Relaxed structures: Pm-3m KNiF3(110) on F-43m GaAs(110)

1 cell of KNiF3(110) on 2 of GaAs(110), with [1-10] along [001]; the film is strained by +0.5% and +0.5% in the plane and −0.2% along its normal. The learned potential PET-MAD placed the film on the substrate, for up to three pairs of terminations. DFT then relaxed up to 6 Å on each side of the interface, with the rest of the substrate held and the rest of the film rigid, and the same atoms of each slab alone.

The interface (24 As, 42 F, 24 Ga, 14 K and 14 Ni atoms), relaxed in r2SCAN+rVV10:
118
Lattice="0 5.6497 0 -7.9899 0 0 0 0 57.6" pbc="T T F"
As -4.003 1.229 7.237
As -0.008 1.229 7.237
Ga -6 2.421 7.906
Ga -2.005 2.421 7.906
Ga -3.996 0.015 9.391
Ga -0.001 0.015 9.391
As -5.995 4.246 9.491
As -2 4.246 9.491
As -3.996 1.387 11.457
As -0.001 1.387 11.457
Ga -5.992 2.811 11.488
Ga -1.998 2.811 11.488
Ga -3.995 0 13.47
Ga 0 0 13.47
As -5.992 4.237 13.47
As -1.998 4.237 13.47
As -3.995 1.412 15.467
As 0 1.412 15.467
Ga -5.992 2.825 15.467
Ga -1.998 2.825 15.467
Ga -3.995 0 17.465
Ga 0 0 17.465
As -5.992 4.237 17.465
As -1.998 4.237 17.465
As -3.995 1.412 19.462
As 0 1.412 19.462
Ga -5.992 2.825 19.462
Ga -1.998 2.825 19.462
Ga -3.995 0 21.46
Ga 0 0 21.46
As -5.992 4.237 21.46
As -1.998 4.237 21.46
As -3.995 1.412 23.457
As 0 1.412 23.457
Ga -5.992 2.825 23.457
Ga -1.998 2.825 23.457
As -5.993 4.229 25.472
As -1.998 4.229 25.472
Ga -3.995 5.646 25.453
Ga 0 5.646 25.454
As -3.995 1.436 27.444
As 0 1.436 27.444
Ga -5.992 2.851 27.516
Ga -1.998 2.852 27.516
Ga -7.989 5.453 29.232
Ga -3.995 5.453 29.232
As -5.992 4.102 29.617
As -1.997 4.103 29.617
F -3.995 0.841 30.995
F 0 0.841 30.994
K -5.993 2.159 32.303
K -1.997 2.159 32.302
Ni -3.995 5.116 32.379
Ni 0 5.117 32.379
F -5.992 5.112 32.541
F -1.997 5.112 32.541
F -3.995 3.601 33.624
F 0 3.603 33.627
F -3.995 0.836 33.826
F 0 0.839 33.824
Ni -3.995 2.311 35.148
Ni 0 2.311 35.148
F -5.992 2.322 35.163
F -1.997 2.322 35.163
K -5.993 5.136 35.19
K -1.997 5.136 35.19
F -3.995 3.765 36.523
F 0 3.764 36.525
F -3.995 0.945 36.596
F 0 0.944 36.595
K -5.992 2.327 37.961
K -1.997 2.327 37.961
F -5.992 5.152 37.961
Ni -3.995 5.152 37.961
F -1.997 5.152 37.961
Ni 0 5.152 37.961
F -3.995 0.915 39.364
F 0 0.915 39.364
F -3.995 3.74 39.364
F 0 3.74 39.364
F -5.992 2.327 40.766
Ni -3.995 2.327 40.766
F -1.997 2.327 40.766
Ni 0 2.327 40.766
K -5.992 5.152 40.766
K -1.997 5.152 40.766
F -3.995 0.915 42.169
F 0 0.915 42.169
F -3.995 3.74 42.169
F 0 3.74 42.169
K -5.992 2.327 43.571
K -1.997 2.327 43.571
F -5.992 5.152 43.571
Ni -3.995 5.152 43.571
F -1.997 5.152 43.571
Ni 0 5.152 43.571
F -3.995 0.915 44.974
F 0 0.915 44.974
F -3.995 3.74 44.974
F 0 3.74 44.974
K -5.992 5.119 46.345
K -1.997 5.118 46.346
Ni -7.989 2.321 46.378
F -5.992 2.341 46.371
Ni -3.994 2.321 46.378
F -1.997 2.341 46.371
F -3.995 0.815 47.629
F -0.001 0.814 47.63
F -3.995 3.616 47.908
F -0.001 3.616 47.908
Ni -3.995 5.208 49.077
Ni 0.001 5.208 49.076
F -5.993 4.936 49.171
F -1.997 4.936 49.172
K -5.994 2.176 49.323
K -1.999 2.176 49.324
F -3.997 0.932 50.345
F -0.002 0.931 50.345

The strained slab of Pm-3m KNiF3(110) alone (42 F, 14 K and 14 Ni atoms), relaxed in r2SCAN+rVV10:
70
Lattice="0 5.6497 0 -7.9899 0 0 0 0 33.6" pbc="T T F"
F -3.994 0.94 7.225
F -0.019 0.946 7.242
K -5.997 2.177 8.238
K -2.009 2.158 8.312
F -5.999 4.988 8.417
F -2.005 4.977 8.436
Ni -4.001 5.189 8.46
Ni -0.008 5.184 8.466
F -7.987 3.582 9.628
F -4.006 3.602 9.645
F -3.992 0.793 9.955
F -0.002 0.772 9.973
Ni -7.988 2.324 11.193
F -5.993 2.33 11.197
Ni -3.997 2.327 11.194
F -1.998 2.335 11.194
K -5.987 5.129 11.223
K -2.002 5.126 11.226
F -7.989 3.797 12.543
F -3.995 3.789 12.554
F -3.994 0.974 12.652
F 0.001 0.983 12.661
K -5.991 2.344 13.998
K -1.996 2.344 13.998
Ni -7.988 5.169 13.998
F -5.991 5.169 13.998
Ni -3.993 5.169 13.998
F -1.996 5.169 13.998
F -7.988 0.932 15.401
F -3.993 0.932 15.401
F -7.988 3.757 15.401
F -3.993 3.757 15.401
Ni -7.988 2.344 16.803
F -5.991 2.344 16.803
Ni -3.993 2.344 16.803
F -1.996 2.344 16.803
K -5.991 5.169 16.803
K -1.996 5.169 16.803
F -7.988 0.932 18.206
F -3.993 0.932 18.206
F -7.988 3.757 18.206
F -3.993 3.757 18.206
K -5.991 2.344 19.609
K -1.996 2.344 19.609
Ni -7.988 5.169 19.609
F -5.991 5.169 19.609
Ni -3.993 5.169 19.609
F -1.996 5.169 19.609
F -7.988 0.932 21.011
F -3.993 0.932 21.011
F -7.988 3.757 21.011
F -3.993 3.757 21.011
Ni -7.987 2.338 22.415
Ni -3.992 2.338 22.415
F -5.991 2.358 22.408
F -1.995 2.358 22.408
K -5.99 5.136 22.383
K -1.995 5.135 22.383
F -3.994 0.832 23.666
F 0.001 0.831 23.667
F -3.994 3.633 23.946
F 0.001 3.633 23.945
Ni -7.988 5.225 25.114
Ni -3.993 5.226 25.114
F -5.991 4.953 25.209
F -1.996 4.953 25.21
K -5.992 2.193 25.36
K -1.997 2.193 25.362
F -3.996 0.949 26.383
F 0 0.948 26.382
